Relaxed structures: Pm-3m RbCaF3(100) on P4/mmm K2PtCl4(001)

5 cells of RbCaF3(100) on 2 of K2PtCl4(001), with [02-1] along [110]; the film is strained by −0.6% and −0.6% in the plane and +0.4% along its normal. The learned potential PET-MAD placed the film on the substrate, for up to three pairs of terminations. DFT then relaxed up to 6 Å on each side of the interface, with the rest of the substrate held and the rest of the film rigid, and the same atoms of each slab alone.

The interface (25 Ca, 40 Cl, 75 F, 20 K, 10 Pt and 25 Rb atoms), relaxed in r2SCAN+rVV10:
195
Lattice="6.9727 6.9727 0 -6.9727 6.9727 0 0 0 56" pbc="T T F"
K 0.008 3.487 7.428
K 0.008 10.46 7.428
Cl -1.644 8.599 9.146
Cl 5.329 8.599 9.146
Cl -5.333 5.339 9.171
Cl -1.644 5.336 9.156
Cl 1.64 5.339 9.171
Cl 5.329 5.336 9.156
Pt -0.002 6.97 9.189
Pt 6.971 6.97 9.189
Cl -5.332 8.604 9.167
Cl 1.641 8.604 9.167
K -3.483 6.973 11.138
K 3.49 6.973 11.138
K -0.002 3.489 11.234
K -0.003 10.462 11.234
Pt 0 0 13.219
Cl -1.636 1.636 13.219
Cl 1.636 1.636 13.219
Cl -5.336 5.336 13.219
Cl -1.636 5.336 13.219
Cl 1.636 5.336 13.219
Cl 5.336 5.336 13.219
Pt 0 6.973 13.219
Cl -1.636 8.609 13.219
Cl 1.636 8.609 13.219
K 0 3.486 15.243
K -3.486 6.973 15.243
K 3.486 6.973 15.243
K 0 10.459 15.243
Pt 0 0 17.267
Cl -1.636 1.636 17.267
Cl 1.636 1.636 17.267
Cl -5.336 5.336 17.267
Cl -1.636 5.336 17.267
Cl 1.636 5.336 17.267
Cl 5.336 5.336 17.267
Pt 0 6.973 17.267
Cl -1.636 8.609 17.267
Cl 1.636 8.609 17.267
K 0 3.486 19.292
K -3.486 6.973 19.292
K 3.486 6.973 19.292
K 0 10.459 19.292
Pt 0 0 21.316
Cl -1.636 1.636 21.316
Cl 1.636 1.636 21.316
Cl -5.336 5.336 21.316
Cl -1.636 5.336 21.316
Cl 1.636 5.336 21.316
Cl 5.336 5.336 21.316
Pt 0 6.973 21.316
Cl -1.636 8.609 21.316
Cl 1.636 8.609 21.316
K 3.531 6.918 23.335
K -0.074 10.605 23.286
K 0.213 3.591 23.496
K -3.616 6.588 23.504
Cl -1.696 8.45 24.761
Cl 1.546 8.65 24.898
Pt 0.002 6.945 25.199
Cl -1.554 5.289 25.538
Cl -1.063 1.822 25.622
Cl 1.71 5.47 25.674
Cl 5.282 5.564 25.696
Pt -6.747 6.89 25.752
Cl -4.893 8.24 25.807
Cl 1.548 11.962 25.789
K 3.425 8.087 27.099
K -0.66 9.812 27.079
F -2.9 3.224 28.425
F 1.36 8.949 28.382
F -2.818 10.336 28.417
F -1.425 7.762 28.521
Ca -3.631 8.25 28.547
Ca -0.722 2.688 28.554
Ca 4.809 5.454 28.638
Ca 0.561 6.778 28.555
Ca 2.087 11.139 28.602
F 5.42 7.573 28.716
F 2.735 6.269 28.769
F -0.085 11.636 28.799
F -0.114 4.76 28.929
F 1.307 1.988 28.986
F -4.205 6.181 28.988
F 0.579 6.993 30.747
F -0.938 2.656 30.767
Rb 2.028 4.061 30.8
F 4.779 5.38 30.79
Rb -2.145 5.477 30.836
Rb -6.382 6.898 30.802
F -3.416 8.374 30.76
F 2.077 10.884 30.767
Rb 3.411 8.279 30.866
Rb -0.78 9.618 30.87
F 1.317 1.983 32.989
Ca -0.775 2.681 32.989
F -2.867 3.378 32.989
F -0.078 4.772 32.989
Ca 4.803 5.47 32.989
F -4.261 6.167 32.989
F 2.711 6.167 32.989
Ca 0.62 6.864 32.989
F -1.472 7.562 32.989
F 5.5 7.562 32.989
Ca -3.564 8.259 32.989
F 1.317 8.956 32.989
F -2.867 10.351 32.989
Ca 2.014 11.048 32.989
F -0.078 11.745 32.989
F -0.775 2.681 35.218
Rb 2.014 4.075 35.218
Rb -2.17 5.47 35.218
F 4.803 5.47 35.218
Rb -6.353 6.864 35.218
F 0.62 6.864 35.218
F -3.564 8.259 35.218
Rb 3.409 8.259 35.218
Rb -0.775 9.653 35.218
F 2.014 11.048 35.218
F 1.317 1.983 37.447
Ca -0.775 2.681 37.447
F -2.867 3.378 37.447
F -0.078 4.772 37.447
Ca 4.803 5.47 37.447
F -4.261 6.167 37.447
F 2.711 6.167 37.447
Ca 0.62 6.864 37.447
F -1.472 7.562 37.447
F 5.5 7.562 37.447
Ca -3.564 8.259 37.447
F 1.317 8.956 37.447
F -2.867 10.351 37.447
Ca 2.014 11.048 37.447
F -0.078 11.745 37.447
F -0.775 2.681 39.675
Rb 2.014 4.075 39.675
Rb -2.17 5.47 39.675
F 4.803 5.47 39.675
Rb -6.353 6.864 39.675
F 0.62 6.864 39.675
F -3.564 8.259 39.675
Rb 3.409 8.259 39.675
Rb -0.775 9.653 39.675
F 2.014 11.048 39.675
F 1.317 1.983 41.904
Ca -0.775 2.681 41.904
F -2.867 3.378 41.904
F -0.078 4.772 41.904
Ca 4.803 5.47 41.904
F -4.261 6.167 41.904
F 2.711 6.167 41.904
Ca 0.62 6.864 41.904
F -1.472 7.562 41.904
F 5.5 7.562 41.904
Ca -3.564 8.259 41.904
F 1.317 8.956 41.904
F -2.867 10.351 41.904
Ca 2.014 11.048 41.904
F -0.078 11.745 41.904
F -0.775 2.685 44.124
Rb 2.007 4.073 44.095
Rb -2.177 5.468 44.095
F 4.804 5.474 44.124
Rb -6.36 6.862 44.095
F 0.62 6.868 44.124
F -3.564 8.263 44.124
Rb 3.402 8.257 44.095
Rb -0.782 9.651 44.095
F 2.015 11.052 44.124
F 1.311 1.98 46.33
F -2.873 3.375 46.33
F -0.085 4.775 46.323
F -4.268 6.17 46.323
F 2.706 6.164 46.33
F -1.478 7.559 46.33
F 5.494 7.564 46.323
F 1.31 8.959 46.323
F -2.874 10.354 46.323
F -0.084 11.742 46.33
Ca -0.78 2.681 46.361
Ca 4.798 5.47 46.361
Ca 0.614 6.865 46.361
Ca -3.57 8.259 46.361
Ca 2.009 11.048 46.361
Rb 2.01 4.078 48.362
Rb -2.173 5.473 48.362
Rb -6.357 6.867 48.362
Rb 3.405 8.262 48.362
Rb -0.779 9.657 48.362
F -0.775 2.688 48.569
F 4.803 5.477 48.569
F 0.62 6.872 48.569
F -3.564 8.266 48.569
F 2.014 11.055 48.569

The strained slab of Pm-3m RbCaF3(100) alone (25 Ca, 75 F and 25 Rb atoms), relaxed in r2SCAN+rVV10:
125
Lattice="6.9727 6.9727 0 -6.9727 6.9727 0 0 0 33.6" pbc="T T F"
F 1.321 1.984 6.836
Ca -0.771 2.682 6.83
F -2.862 3.38 6.836
F -0.073 4.774 6.84
Ca 4.807 5.471 6.83
F -4.259 6.169 6.842
F 2.715 6.167 6.837
Ca 0.624 6.866 6.829
F -1.468 7.562 6.829
F 5.505 7.563 6.836
Ca -3.559 8.26 6.83
F 1.321 8.957 6.834
F -2.865 10.353 6.841
Ca 2.018 11.049 6.83
F -0.074 11.746 6.837
F -0.77 2.68 8.994
Rb 2.021 4.079 8.962
Rb -2.164 5.472 8.966
F 4.809 5.471 8.994
Rb -6.348 6.867 8.96
F 0.623 6.868 8.994
F -3.555 8.258 8.994
Rb 3.413 8.263 8.969
Rb -0.769 9.656 8.97
F 2.019 11.044 8.994
F 1.325 1.984 11.218
Ca -0.767 2.681 11.218
F -2.859 3.379 11.218
F -0.07 4.773 11.218
Ca 4.811 5.47 11.218
F -4.253 6.168 11.218
F 2.719 6.168 11.218
Ca 0.627 6.865 11.218
F -1.464 7.562 11.218
F 5.508 7.562 11.218
Ca -3.556 8.259 11.218
F 1.325 8.957 11.218
F -2.859 10.351 11.218
Ca 2.022 11.049 11.218
F -0.07 11.746 11.218
F -0.767 2.681 13.446
Rb 2.022 4.076 13.446
Rb -2.162 5.47 13.446
F 4.811 5.47 13.446
Rb -6.345 6.865 13.446
F 0.627 6.865 13.446
F -3.556 8.259 13.446
Rb 3.417 8.259 13.446
Rb -0.767 9.654 13.446
F 2.022 11.049 13.446
F 1.325 1.984 15.675
Ca -0.767 2.681 15.675
F -2.859 3.379 15.675
F -0.07 4.773 15.675
Ca 4.811 5.47 15.675
F -4.253 6.168 15.675
F 2.719 6.168 15.675
Ca 0.627 6.865 15.675
F -1.464 7.562 15.675
F 5.508 7.562 15.675
Ca -3.556 8.259 15.675
F 1.325 8.957 15.675
F -2.859 10.351 15.675
Ca 2.022 11.049 15.675
F -0.07 11.746 15.675
F -0.767 2.681 17.904
Rb 2.022 4.076 17.904
Rb -2.162 5.47 17.904
F 4.811 5.47 17.904
Rb -6.345 6.865 17.904
F 0.627 6.865 17.904
F -3.556 8.259 17.904
Rb 3.417 8.259 17.904
Rb -0.767 9.654 17.904
F 2.022 11.049 17.904
F 1.325 1.984 20.133
Ca -0.767 2.681 20.133
F -2.859 3.379 20.133
F -0.07 4.773 20.133
Ca 4.811 5.47 20.133
F -4.253 6.168 20.133
F 2.719 6.168 20.133
Ca 0.627 6.865 20.133
F -1.464 7.562 20.133
F 5.508 7.562 20.133
Ca -3.556 8.259 20.133
F 1.325 8.957 20.133
F -2.859 10.351 20.133
Ca 2.022 11.049 20.133
F -0.07 11.746 20.133
Rb 2.015 4.074 22.323
Rb -2.169 5.468 22.323
Rb -6.352 6.863 22.323
Rb 3.409 8.257 22.323
Rb -0.774 9.652 22.323
F -0.767 2.686 22.353
F 4.811 5.475 22.353
F 0.628 6.869 22.353
F -3.556 8.264 22.353
F 2.022 11.053 22.353
F 1.319 1.981 24.559
Ca -0.772 2.682 24.589
F -2.865 3.376 24.559
F -0.077 4.776 24.552
Ca 4.806 5.471 24.589
F -4.26 6.171 24.552
F 2.713 6.165 24.559
Ca 0.622 6.865 24.589
F -1.47 7.559 24.559
F 5.501 7.565 24.552
Ca -3.562 8.26 24.589
F 1.318 8.96 24.552
F -2.866 10.354 24.552
Ca 2.017 11.049 24.589
F -0.076 11.743 24.559
Rb 2.018 4.079 26.591
Rb -2.165 5.474 26.591
Rb -6.349 6.868 26.591
Rb 3.413 8.263 26.591
Rb -0.771 9.657 26.591
F -0.767 2.688 26.798
F 4.811 5.478 26.798
F 0.627 6.872 26.798
F -3.556 8.267 26.798
F 2.022 11.056 26.798

The interface (25 Ca, 40 Cl, 75 F, 20 K, 10 Pt and 25 Rb atoms), relaxed in r2SCAN+rVV10:
195
Lattice="6.9727 6.9727 0 -6.9727 6.9727 0 0 0 56" pbc="T T F"
K 0.008 3.487 7.36
K 0.008 10.46 7.36
Cl -5.333 5.339 9.104
Cl -1.644 5.336 9.089
Cl 1.64 5.339 9.104
Cl 5.329 5.336 9.089
Pt -0.002 6.97 9.122
Pt 6.971 6.97 9.122
Cl -5.332 8.604 9.1
Cl -1.644 8.599 9.078
Cl 1.641 8.604 9.1
Cl 5.329 8.599 9.078
K -3.483 6.973 11.071
K 3.49 6.973 11.071
K -0.002 3.489 11.166
K -0.003 10.462 11.166
Pt 0 0 13.151
Cl -1.636 1.636 13.151
Cl 1.636 1.636 13.151
Cl -5.336 5.336 13.151
Cl -1.636 5.336 13.151
Cl 1.636 5.336 13.151
Cl 5.336 5.336 13.151
Pt 0 6.973 13.151
Cl -1.636 8.609 13.151
Cl 1.636 8.609 13.151
K 0 3.486 15.175
K -3.486 6.973 15.175
K 3.486 6.973 15.175
K 0 10.459 15.175
Pt 0 0 17.2
Cl -1.636 1.636 17.2
Cl 1.636 1.636 17.2
Cl -5.336 5.336 17.2
Cl -1.636 5.336 17.2
Cl 1.636 5.336 17.2
Cl 5.336 5.336 17.2
Pt 0 6.973 17.2
Cl -1.636 8.609 17.2
Cl 1.636 8.609 17.2
K 0 3.486 19.224
K -3.486 6.973 19.224
K 3.486 6.973 19.224
K 0 10.459 19.224
Pt 0 0 21.248
Cl -1.636 1.636 21.248
Cl 1.636 1.636 21.248
Cl -5.336 5.336 21.248
Cl -1.636 5.336 21.248
Cl 1.636 5.336 21.248
Cl 5.336 5.336 21.248
Pt 0 6.973 21.248
Cl -1.636 8.609 21.248
Cl 1.636 8.609 21.248
K -3.487 6.975 23.242
K 0 3.49 23.292
K 3.485 6.971 23.255
K 0.006 10.462 23.315
Cl -1.583 1.67 25.303
Cl 1.631 1.689 25.284
Cl -1.633 5.294 25.282
Cl 1.582 5.303 25.315
Pt -6.943 6.992 25.274
Pt -0.026 6.959 25.275
Cl -1.63 8.631 25.275
Cl 1.597 8.609 25.297
Cl -1.589 12.311 25.291
Cl 1.638 12.297 25.287
K -3.479 6.985 26.953
K 3.493 6.969 26.962
Rb 0.031 3.463 28.462
Rb -4.344 4.397 28.716
F 3.302 5.156 28.684
Rb 6.098 6.121 28.716
F -1.707 6.779 28.705
F -5.251 7.206 28.701
Rb 0.9 7.837 28.722
F 3.708 8.783 28.679
Rb -2.601 9.543 28.739
F 0.011 10.464 28.791
F -0.64 1.385 30.503
F 2.126 2.832 30.513
F -2.1 4.147 30.495
F 0.668 5.591 30.491
Ca 2.789 4.957 30.831
Ca -1.456 6.262 30.84
Ca -5.488 7.688 30.845
Ca 4.211 8.997 30.828
F -0.676 8.357 31.034
F 2.12 9.78 31.024
Ca 0.014 10.463 30.998
F -2.095 11.142 31.045
F 0.704 12.568 31.026
F 3.499 6.978 31.324
F -3.471 6.976 31.358
F 2.629 4.748 33.069
Rb -4.155 4.848 33.137
F -1.227 6.1 33.072
Rb 5.62 6.297 33.133
Rb 1.38 7.659 33.134
F -5.716 7.847 33.075
Rb -2.792 9.106 33.136
F 4.368 9.207 33.067
Rb 0.015 3.49 33.161
F 0.026 10.463 33.154
F -0.682 1.398 35.305
F 2.107 2.792 35.305
F -2.077 4.187 35.305
Ca 2.804 4.884 35.305
F 0.712 5.582 35.305
Ca -1.38 6.279 35.305
F -3.471 6.976 35.305
F 3.501 6.976 35.305
Ca -5.563 7.673 35.305
F -0.682 8.371 35.305
Ca 4.199 9.068 35.305
F 2.107 9.765 35.305
Ca 0.015 10.462 35.305
F -2.077 11.16 35.305
F 0.712 12.554 35.305
Rb 0.015 3.49 37.534
Rb -4.169 4.884 37.534
F 2.804 4.884 37.534
F -1.38 6.279 37.534
Rb 5.593 6.279 37.534
F -5.563 7.673 37.534
Rb 1.41 7.673 37.534
Rb -2.774 9.068 37.534
F 4.199 9.068 37.534
F 0.015 10.462 37.534
F -0.682 1.398 39.763
F 2.107 2.792 39.763
F -2.077 4.187 39.763
Ca 2.804 4.884 39.763
F 0.712 5.582 39.763
Ca -1.38 6.279 39.763
F -3.471 6.976 39.763
F 3.501 6.976 39.763
Ca -5.563 7.673 39.763
F -0.682 8.371 39.763
Ca 4.199 9.068 39.763
F 2.107 9.765 39.763
Ca 0.015 10.462 39.763
F -2.077 11.16 39.763
F 0.712 12.554 39.763
Rb 0.015 3.49 41.992
Rb -4.169 4.884 41.992
F 2.804 4.884 41.992
F -1.38 6.279 41.992
Rb 5.593 6.279 41.992
F -5.563 7.673 41.992
Rb 1.41 7.673 41.992
Rb -2.774 9.068 41.992
F 4.199 9.068 41.992
F 0.015 10.462 41.992
F -0.682 1.398 44.22
F 2.107 2.792 44.22
F -2.077 4.187 44.22
Ca 2.804 4.884 44.22
F 0.712 5.582 44.22
Ca -1.38 6.279 44.22
F -3.471 6.976 44.22
F 3.501 6.976 44.22
Ca -5.563 7.673 44.22
F -0.682 8.371 44.22
Ca 4.199 9.068 44.22
F 2.107 9.765 44.22
Ca 0.015 10.462 44.22
F -2.077 11.16 44.22
F 0.712 12.554 44.22
F 2.803 4.886 46.447
F -1.38 6.281 46.447
F -5.564 7.675 46.447
F 4.198 9.07 46.447
F 0.014 10.464 46.447
Rb 0.01 3.491 46.466
Rb -4.173 4.886 46.466
Rb 5.589 6.281 46.466
Rb 1.405 7.675 46.466
Rb -2.779 9.07 46.466
F -0.687 1.396 48.626
F 2.095 2.795 48.619
F -2.088 4.19 48.619
Ca 2.8 4.884 48.612
F 0.707 5.579 48.626
Ca -1.384 6.279 48.612
F -3.476 6.974 48.626
F 3.49 6.979 48.619
Ca -5.568 7.673 48.612
F -0.694 8.373 48.619
Ca 4.194 9.068 48.612
F 2.102 9.763 48.626
Ca 0.011 10.463 48.612
F -2.082 11.158 48.626
F 0.701 12.557 48.619

The strained slab of Pm-3m RbCaF3(100) alone (25 Ca, 75 F and 25 Rb atoms), relaxed in r2SCAN+rVV10:
125
Lattice="6.9727 6.9727 0 -6.9727 6.9727 0 0 0 33.6" pbc="T T F"
F 2.735 4.925 6.821
F -1.373 6.221 6.827
F -5.541 7.635 6.827
F 4.189 9.097 6.829
F 0.083 10.539 6.82
Rb -0.006 3.512 7.025
Rb -4.172 4.866 7.022
Rb 5.629 6.267 7.026
Rb 1.44 7.647 7.023
Rb -2.8 9.03 7.028
F -0.675 1.403 9.047
F 2.121 2.785 9.045
Ca 2.806 4.88 9.02
Ca -1.376 6.273 9.027
Ca -5.56 7.669 9.027
F -0.679 8.366 8.999
Ca 4.202 9.065 9.028
Ca 0.02 10.459 9.017
F -2.078 11.143 9.008
F -2.082 4.186 9.103
F 0.713 5.572 9.11
F -3.467 6.972 9.067
F 3.52 6.967 9.062
F 2.106 9.748 9.095
F 0.704 12.555 9.118
Rb 0.019 3.49 11.293
Rb -4.164 4.885 11.286
F 2.833 4.871 11.258
F -1.378 6.306 11.262
Rb 5.596 6.276 11.285
F -5.556 7.691 11.262
Rb 1.414 7.673 11.29
Rb -2.774 9.069 11.293
F 4.212 9.051 11.263
F -0.012 10.438 11.257
F -0.678 1.397 13.477
F 2.111 2.791 13.477
F -2.072 4.186 13.477
Ca 2.809 4.883 13.477
F 0.717 5.58 13.477
Ca -1.375 6.278 13.477
F -3.467 6.975 13.477
F 3.506 6.975 13.477
Ca -5.559 7.672 13.477
F -0.678 8.37 13.477
Ca 4.203 9.067 13.477
F 2.111 9.764 13.477
Ca 0.019 10.461 13.477
F -2.072 11.159 13.477
F 0.717 12.553 13.477
Rb 0.02 3.489 15.706
Rb -4.164 4.883 15.706
F 2.809 4.883 15.706
F -1.375 6.278 15.706
Rb 5.598 6.278 15.706
F -5.559 7.672 15.706
Rb 1.414 7.672 15.706
Rb -2.77 9.067 15.706
F 4.203 9.067 15.706
F 0.019 10.461 15.706
F -0.678 1.397 17.935
F 2.111 2.791 17.935
F -2.072 4.186 17.935
Ca 2.809 4.883 17.935
F 0.717 5.58 17.935
Ca -1.375 6.278 17.935
F -3.467 6.975 17.935
F 3.506 6.975 17.935
Ca -5.559 7.672 17.935
F -0.678 8.37 17.935
Ca 4.203 9.067 17.935
F 2.111 9.764 17.935
Ca 0.019 10.461 17.935
F -2.072 11.159 17.935
F 0.717 12.553 17.935
Rb 0.02 3.489 20.164
Rb -4.164 4.883 20.164
F 2.809 4.883 20.164
F -1.375 6.278 20.164
Rb 5.598 6.278 20.164
F -5.559 7.672 20.164
Rb 1.414 7.672 20.164
Rb -2.77 9.067 20.164
F 4.203 9.067 20.164
F 0.019 10.461 20.164
F -0.678 1.397 22.393
F 2.111 2.791 22.393
F -2.072 4.186 22.393
Ca 2.809 4.883 22.393
F 0.717 5.58 22.393
Ca -1.375 6.278 22.393
F -3.467 6.975 22.393
F 3.506 6.975 22.393
Ca -5.559 7.672 22.393
F -0.678 8.37 22.393
Ca 4.203 9.067 22.393
F 2.111 9.764 22.393
Ca 0.019 10.461 22.393
F -2.072 11.159 22.393
F 0.717 12.553 22.393
Rb 0.015 3.49 24.638
Rb -4.169 4.885 24.638
F 2.808 4.885 24.619
F -1.376 6.28 24.619
Rb 5.593 6.279 24.638
F -5.559 7.674 24.619
Rb 1.409 7.674 24.638
Rb -2.774 9.069 24.638
F 4.202 9.069 24.619
F 0.019 10.463 24.619
F -0.683 1.395 26.798
F 2.1 2.794 26.791
F -2.084 4.189 26.791
Ca 2.804 4.883 26.784
F 0.712 5.578 26.798
Ca -1.379 6.278 26.784
F -3.472 6.973 26.798
F 3.494 6.978 26.791
Ca -5.563 7.672 26.784
F -0.689 8.372 26.791
Ca 4.199 9.067 26.784
F 2.106 9.762 26.798
Ca 0.015 10.461 26.784
F -2.077 11.156 26.798
F 0.705 12.556 26.791
